Relaxed structures: C2/m NbSb2(001) on Pmc21 AlGaN2(100) [wurtzite (11-20)]

3 cells of NbSb2(001) on 2 of AlGaN2(100), with [130] along [01-1]; the film is strained by −0.8% and −0.9% in the plane and +0.7% along its normal. The learned potential PET-MAD placed the film on the substrate, for up to three pairs of terminations. DFT then relaxed up to 6 Å on each side of the interface, with the rest of the substrate held and the rest of the film rigid, and the same atoms of each slab alone.

The interface (24 Al, 24 Ga, 48 N, 12 Nb and 24 Sb atoms), relaxed in r2SCAN+rVV10:
132
Lattice="5.0877 5.4351 0 -5.0877 5.4351 0 0 0 46.08" pbc="T T F"
N 0.689 3.591 7.07
N -1.853 7.279 7.07
N 3.234 7.279 7.07
N 0.689 9.027 7.07
Al -0.094 1.993 7.282
Al -2.639 3.441 7.285
Al 2.449 3.441 7.285
Al -0.094 7.428 7.282
N 0.597 0.937 8.638
N -1.947 4.497 8.64
Ga 0.01 4.534 8.588
N 3.14 4.497 8.64
Ga -2.534 6.335 8.586
Ga 2.554 6.335 8.586
N 0.597 6.372 8.638
Ga 0.01 9.969 8.588
Al 0.003 1.819 10.229
Al -2.542 3.615 10.23
N 0.65 3.593 10.204
Al 2.545 3.615 10.23
N -1.893 7.277 10.204
Al 0.003 7.254 10.229
N 3.195 7.277 10.204
N 0.65 9.028 10.204
N 0.588 0.94 11.782
N -1.956 4.494 11.782
Ga 0.003 4.521 11.778
N 3.132 4.494 11.782
Ga -2.541 6.348 11.778
Ga 2.547 6.348 11.778
N 0.588 6.375 11.782
Ga 0.004 9.956 11.778
Al 0 1.816 13.347
Al -2.544 3.619 13.347
N 0.655 3.581 13.347
Al 2.544 3.619 13.347
N -1.889 7.289 13.347
Al 0 7.251 13.347
N 3.199 7.289 13.347
N 0.655 9.017 13.347
N 0.58 0.944 14.918
N -1.963 4.491 14.918
Ga -0.002 4.52 14.918
N 3.124 4.491 14.918
Ga -2.546 6.35 14.918
N 0.58 6.379 14.918
Ga 2.542 6.35 14.918
Ga -0.002 9.955 14.918
Al 0 1.816 16.488
Al -2.544 3.619 16.488
N 0.655 3.581 16.488
Al 2.544 3.619 16.488
N -1.889 7.289 16.488
Al 0 7.251 16.488
N 3.199 7.289 16.488
N 0.655 9.017 16.488
N 0.58 0.944 18.059
N -1.963 4.491 18.059
Ga -0.002 4.52 18.059
N 3.124 4.491 18.059
Ga -2.546 6.35 18.059
N 0.58 6.379 18.059
Ga 2.542 6.35 18.059
Ga -0.002 9.955 18.059
Al -0.008 1.822 19.63
Al -2.542 3.608 19.621
N 0.663 3.581 19.63
Al -0.002 7.249 19.613
N -1.89 7.292 19.621
N 3.189 7.272 19.641
N 0.65 9.023 19.622
Al 2.552 3.623 19.657
N 0.564 0.968 21.206
N -1.929 4.506 21.159
Ga 0.025 4.505 21.199
Ga -2.571 6.346 21.173
Ga 2.536 6.345 21.239
N 0.585 6.353 21.159
Ga -0.01 9.995 21.162
N 3.126 4.478 21.286
N 0.727 8.979 22.637
Al -2.474 3.645 22.712
N -1.942 7.224 22.742
Al -0.057 7.269 22.661
Al -0.018 1.789 22.844
N 0.69 3.588 22.828
N 3.195 7.316 22.772
Al 2.568 3.553 22.891
Ga 0.085 9.798 24.179
N 0.488 0.732 24.307
N -1.848 4.45 24.317
Ga 0.136 4.75 24.261
N 0.517 6.624 24.256
Ga -2.609 6.317 24.433
Ga 2.396 6.918 24.531
N 3.327 3.994 24.663
Nb -1.253 7.927 26.052
Nb 3.941 5.744 26.241
Nb -1.315 3.89 26.269
Sb 0.94 2.228 26.791
Sb 0.956 5.643 26.923
Sb 1.029 9.334 26.913
Sb 3.136 3.934 28.431
Sb -1.897 5.775 28.377
Sb -1.911 2.077 28.453
Nb 0.269 0.311 28.964
Nb 0.244 7.558 28.973
Nb 0.226 3.913 29.051
Sb 1.143 2.102 31.001
Sb 1.143 5.726 31.001
Sb 1.143 9.349 31.001
Sb -1.229 3.96 31.517
Sb 3.858 5.772 31.517
Sb -1.23 7.583 31.517
Nb -0.337 2.139 33.511
Nb -0.337 5.763 33.511
Nb -0.337 9.386 33.511
Sb 1.854 3.935 34.101
Sb -3.234 5.747 34.101
Sb 1.854 7.559 34.101
Sb -0.984 3.945 35.734
Sb 4.104 5.757 35.734
Sb -0.984 7.569 35.734
Nb 1.211 2.13 36.296
Nb 1.211 5.753 36.296
Nb 1.211 9.377 36.296
Sb 2.218 3.944 38.273
Sb -2.87 5.755 38.273
Sb 2.218 7.567 38.273
Sb 0.06 2.127 39.008
Sb 0.06 5.75 39.008
Sb 0.06 9.374 39.008

The strained slab of C2/m NbSb2(001) alone (12 Nb and 24 Sb atoms), relaxed in r2SCAN+rVV10:
36
Lattice="5.0877 5.4351 0 -5.0877 5.4351 0 0 0 25.6" pbc="T T F"
Sb 1.148 2.079 6.565
Nb -0.98 3.892 6.613
Sb 1.148 5.703 6.564
Nb 4.108 5.704 6.613
Nb -0.98 7.515 6.613
Sb 1.148 9.326 6.564
Sb -1.866 2.081 8.54
Sb 3.222 3.893 8.54
Sb -1.866 5.705 8.54
Nb 0.332 3.89 8.973
Nb -4.755 5.702 8.973
Nb 0.332 7.514 8.973
Sb 1.245 2.063 11.029
Sb 1.245 5.687 11.029
Sb 1.245 9.31 11.029
Sb -1.127 3.921 11.544
Sb 3.96 5.733 11.544
Sb -1.127 7.544 11.544
Nb -0.235 2.1 13.538
Nb -0.235 5.724 13.538
Nb -0.235 9.347 13.538
Sb 1.956 3.896 14.129
Sb -3.131 5.708 14.129
Sb 1.956 7.52 14.129
Sb -0.882 3.906 15.762
Sb 4.206 5.718 15.762
Sb -0.882 7.53 15.762
Nb 1.313 2.091 16.324
Nb 1.313 5.714 16.324
Nb 1.313 9.338 16.324
Sb 2.32 3.905 18.3
Sb -2.768 5.716 18.3
Sb 2.32 7.528 18.3
Sb 0.162 2.088 19.035
Sb 0.162 5.711 19.035
Sb 0.162 9.335 19.035

The interface (24 Al, 24 Ga, 48 N, 12 Nb and 24 Sb atoms), relaxed in r2SCAN+rVV10:
132
Lattice="5.0877 5.4351 0 -5.0877 5.4351 0 0 0 46.08" pbc="T T F"
N 0.616 0.947 7.093
N -1.93 4.485 7.093
N 3.158 4.485 7.093
N 0.616 6.382 7.093
Ga -0.12 4.695 7.272
Ga -2.664 6.171 7.272
Ga 2.424 6.171 7.272
Ga -0.12 10.13 7.272
Al 0.004 1.836 8.6
Al -2.543 3.597 8.599
N 0.656 3.588 8.626
Al 2.545 3.597 8.599
N -1.884 7.28 8.625
Al 0.004 7.271 8.6
N 3.203 7.28 8.625
N 0.656 9.024 8.626
N 0.579 0.952 10.202
N -1.966 4.481 10.202
Ga -0.004 4.528 10.226
N 3.122 4.481 10.202
Ga -2.547 6.341 10.226
Ga 2.541 6.341 10.226
N 0.579 6.388 10.202
Ga -0.004 9.963 10.226
Al -0.002 1.818 11.777
Al -2.546 3.617 11.777
N 0.649 3.585 11.776
Al 2.541 3.617 11.777
N -1.894 7.285 11.775
Al -0.002 7.253 11.777
N 3.194 7.285 11.775
N 0.649 9.02 11.776
N 0.58 0.944 13.345
N -1.963 4.491 13.345
Ga -0.002 4.52 13.345
N 3.124 4.491 13.345
Ga -2.546 6.35 13.345
N 0.58 6.379 13.345
Ga 2.542 6.35 13.345
Ga -0.002 9.955 13.345
Al 0 1.816 14.915
Al -2.544 3.619 14.915
N 0.655 3.581 14.915
Al 2.544 3.619 14.915
N -1.889 7.289 14.915
Al 0 7.251 14.915
N 3.199 7.289 14.915
N 0.655 9.017 14.915
N 0.58 0.944 16.486
N -1.963 4.491 16.486
Ga -0.002 4.52 16.486
N 3.124 4.491 16.486
Ga -2.546 6.35 16.486
N 0.58 6.379 16.486
Ga 2.542 6.35 16.486
Ga -0.002 9.955 16.486
Al 0 1.816 18.057
Al -2.544 3.619 18.057
N 0.655 3.581 18.057
Al 2.544 3.619 18.057
N -1.889 7.289 18.057
Al 0 7.251 18.057
N 3.199 7.289 18.057
N 0.655 9.017 18.057
N 0.591 0.935 19.607
N -1.961 4.493 19.629
Ga -0.004 4.52 19.625
N 3.131 4.494 19.627
Ga -2.539 6.35 19.637
N 0.586 6.371 19.62
Ga 2.545 6.351 19.637
Ga 0.002 9.95 19.625
Al 0.008 1.821 21.154
Al -2.535 3.615 21.205
N 0.643 3.593 21.192
Al 2.529 3.625 21.193
Al 0.015 7.24 21.188
N -1.88 7.294 21.22
N 3.207 7.277 21.218
N 0.661 9 21.183
N 0.631 0.864 22.658
Ga -0.03 9.925 22.742
N -1.962 4.512 22.767
Ga -0.006 4.505 22.822
N 3.109 4.49 22.772
Ga -2.5 6.347 22.806
N 0.623 6.37 22.759
Ga 2.563 6.359 22.834
Al 0.002 1.767 24.088
N 0.671 3.423 24.236
N -1.828 1.963 24.342
Al 2.506 3.508 24.287
Al 0.094 7.352 24.254
Al -2.627 3.741 24.367
N -1.751 7.223 24.436
N 0.565 9.147 24.374
Nb -1.066 2.731 26.281
Nb -1.148 6.085 26.301
Nb -0.839 9.63 26.323
Sb -3.985 6.176 26.701
Sb 1.204 4.428 26.833
Sb 1.211 7.839 26.962
Sb 3.406 6.143 28.382
Sb -1.717 7.922 28.45
Sb -1.708 4.344 28.529
Nb 0.492 2.539 28.995
Nb 0.469 9.756 28.987
Nb 0.472 6.123 29.058
Sb 1.382 4.312 31.019
Sb -3.706 6.124 31.019
Sb 1.382 7.936 31.019
Sb -0.991 2.546 31.535
Sb -0.99 6.17 31.535
Sb -0.99 9.793 31.535
Nb -0.098 0.726 33.529
Nb -0.098 4.349 33.529
Nb -0.098 7.972 33.529
Sb 2.093 2.521 34.12
Sb -2.994 4.333 34.12
Sb 2.093 6.145 34.12
Sb -0.745 2.531 35.752
Sb -0.745 6.155 35.752
Sb -0.745 9.778 35.752
Nb 1.45 4.339 36.314
Nb -3.638 6.151 36.314
Nb 1.45 7.963 36.314
Sb -2.631 4.342 38.291
Sb 2.457 6.153 38.291
Sb -2.631 7.965 38.291
Sb 0.299 0.713 39.026
Sb 0.299 4.337 39.026
Sb 0.299 7.96 39.026

The interface (24 Al, 24 Ga, 48 N, 12 Nb and 24 Sb atoms), relaxed in r2SCAN+rVV10:
132
Lattice="5.0877 5.4351 0 -5.0877 5.4351 0 0 0 46.08" pbc="T T F"
N 0.689 3.591 6.611
N -1.853 7.279 6.611
N 3.234 7.279 6.611
N 0.689 9.027 6.611
Al -0.094 1.993 6.823
Al -2.639 3.441 6.826
Al 2.449 3.441 6.826
Al -0.094 7.428 6.823
Ga 0.01 4.534 8.129
Ga -2.534 6.335 8.127
Ga 2.554 6.335 8.127
Ga 0.01 9.969 8.129
N 0.597 0.937 8.179
N -1.947 4.497 8.181
N 3.14 4.497 8.181
N 0.597 6.372 8.179
N 0.65 3.593 9.745
N -1.893 7.277 9.745
N 3.195 7.277 9.745
N 0.65 9.028 9.745
Al 0.003 1.819 9.77
Al -2.542 3.615 9.771
Al 2.545 3.615 9.771
Al 0.003 7.254 9.77
N 0.588 0.94 11.323
N -1.956 4.494 11.323
Ga 0.003 4.521 11.319
N 3.132 4.494 11.323
Ga -2.541 6.348 11.319
Ga 2.547 6.348 11.319
N 0.588 6.375 11.323
Ga 0.004 9.956 11.319
Al 0 1.816 12.888
Al -2.544 3.619 12.888
N 0.655 3.581 12.888
Al 2.544 3.619 12.888
N -1.889 7.289 12.888
Al 0 7.251 12.888
N 3.199 7.289 12.888
N 0.655 9.017 12.888
N 0.58 0.944 14.459
N -1.963 4.491 14.459
Ga -0.002 4.52 14.459
N 3.124 4.491 14.459
Ga -2.546 6.35 14.459
N 0.58 6.379 14.459
Ga 2.542 6.35 14.459
Ga -0.002 9.955 14.459
Al 0 1.816 16.029
Al -2.544 3.619 16.029
N 0.655 3.581 16.029
Al 2.544 3.619 16.029
N -1.889 7.289 16.029
Al 0 7.251 16.029
N 3.199 7.289 16.029
N 0.655 9.017 16.029
N 0.58 0.944 17.6
N -1.963 4.491 17.6
Ga -0.002 4.52 17.6
N 3.124 4.491 17.6
Ga -2.546 6.35 17.6
N 0.58 6.379 17.6
Ga 2.542 6.35 17.6
Ga -0.002 9.955 17.6
Al -0.001 1.819 19.168
Al -2.543 3.618 19.164
N 0.651 3.587 19.175
Al 2.542 3.617 19.169
N -1.89 7.284 19.179
Al 0.002 7.251 19.178
N 3.195 7.282 19.176
N 0.656 9.016 19.157
N 0.591 0.943 20.736
N -1.96 4.5 20.716
Ga -0.009 4.539 20.735
N 3.125 4.492 20.724
Ga -0.012 9.957 20.709
Ga 2.545 6.343 20.755
Ga -2.533 6.356 20.762
N 0.585 6.386 20.763
Al -0.001 1.854 22.271
Al -2.55 3.627 22.294
N 0.674 3.593 22.303
Al 2.563 3.645 22.341
N -1.864 7.312 22.345
Al 0.016 7.26 22.349
N 3.2 7.305 22.319
N 0.658 9.023 22.268
Ga -0.071 10.027 23.746
N 0.652 1.037 23.831
N -1.941 4.532 23.767
Ga -0.062 4.466 23.838
N 3.154 4.568 23.808
Ga -2.51 6.324 23.891
N 0.645 6.327 23.926
Ga 2.593 6.343 23.929
Sb -0.33 1.879 25.575
Sb -0.468 6.544 25.809
Sb 1.17 9.413 25.842
Nb 0.642 4.17 27.601
Nb -4.368 5.896 27.827
Nb 0.732 7.801 27.942
Sb 2.867 5.921 28.263
Sb -2.244 7.808 28.286
Sb -2.101 4.168 28.374
Sb 0.01 2.37 29.873
Sb 0.006 5.913 29.93
Sb -0.005 9.604 30.004
Nb 2.184 4.15 30.495
Nb -2.904 5.975 30.484
Nb 2.197 7.77 30.488
Sb -1.994 4.137 32.508
Sb 3.094 5.948 32.508
Sb -1.994 7.76 32.508
Sb 0.722 4.183 33.024
Sb -4.366 5.994 33.024
Sb 0.722 7.806 33.024
Nb 1.63 2.359 35.008
Nb -3.458 4.171 35.008
Nb 1.63 5.983 35.008
Sb -1.248 2.36 35.568
Sb 3.84 4.171 35.568
Sb -1.248 5.983 35.568
Sb 0.997 4.169 37.269
Sb -4.091 5.981 37.269
Sb 0.997 7.793 37.269
Nb -1.871 4.172 37.755
Nb 3.217 5.984 37.755
Nb -1.871 7.795 37.755
Sb -1.004 2.361 39.686
Sb -1.004 5.984 39.686
Sb -1.004 9.607 39.686

The strained slab of C2/m NbSb2(001) alone (12 Nb and 24 Sb atoms), relaxed in r2SCAN+rVV10:
36
Lattice="5.0877 5.4351 0 -5.0877 5.4351 0 0 0 28" pbc="T T F"
Sb 1.355 6.009 7.078
Sb -0.311 2.33 7.251
Sb -0.319 9.679 7.254
Nb 0.917 4.113 9.05
Nb -4.208 6.008 9.071
Nb 0.916 7.903 9.053
Sb -1.982 4.215 9.567
Sb 3.149 6.007 9.559
Sb -1.982 7.801 9.569
Sb 0.219 6.008 11.179
Sb 0.212 2.364 11.25
Sb 0.212 9.655 11.251
Nb 2.375 4.189 11.74
Nb 2.375 7.826 11.738
Nb -2.666 6.006 11.793
Sb -1.793 4.18 13.773
Sb 3.294 5.992 13.773
Sb -1.793 7.803 13.773
Sb 0.922 4.226 14.289
Sb -4.165 6.037 14.289
Sb 0.922 7.849 14.289
Nb 1.831 2.403 16.272
Nb -3.257 4.214 16.272
Nb 1.831 6.026 16.272
Sb -1.047 2.403 16.833
Sb -1.047 6.026 16.833
Sb -1.047 9.65 16.833
Sb 1.198 4.213 18.533
Sb -3.89 6.024 18.533
Sb 1.198 7.836 18.533
Nb -1.67 4.215 19.019
Nb 3.417 6.027 19.019
Nb -1.67 7.838 19.019
Sb -0.804 2.404 20.95
Sb -0.804 6.027 20.95
Sb -0.804 9.651 20.95
